Relaxed surfaces of Bi2O2Se (I4/mmm)

Miller indices refer to the conventional cell with roughly a = 3.9 Å, c = 12.2 Å. A slab's termination, or an adsorbate's site, needn't be the most stable one. Unless it was free, the lattice is the bulk crystal's, which may come from another functional.

A (101) slab (12 Bi, 12 O and 6 Se atoms), relaxed in r2SCAN with the first 10 atoms held:
30
Lattice="3.8927 0 0 -1.9464 6.4444 0 0 0 35.6302" pbc="T T F"
Bi 0 5.234 14.652
O 1.946 6.433 15.032
Se 1.946 2.917 15.96
O 0 5.846 16.887
Bi 0 0.601 17.267
Bi 0 4.058 18.363
O 1.946 5.258 18.743
Se 1.946 1.742 19.671
O 0 4.67 20.598
Bi 1.946 5.869 20.978
Bi 1.946 0.676 7.406
O 0 1.932 7.58
Se 1.946 5.232 8.482
O 1.946 1.57 9.383
Bi 0 2.738 9.575
Bi 0 6.238 11.04
O 0 1.11 11.287
Se 1.946 4.128 12.254
O 1.946 0.571 13.163
Bi 0 1.77 13.504
Bi 0 2.889 22.126
O 1.946 4.087 22.467
Se 1.946 0.531 23.376
O 0 3.549 24.343
Bi 1.946 4.865 24.591
Bi 0 1.921 26.055
O 1.946 3.089 26.248
Se 0 5.871 27.148
O 0 2.727 28.05
Bi 1.946 3.983 28.224
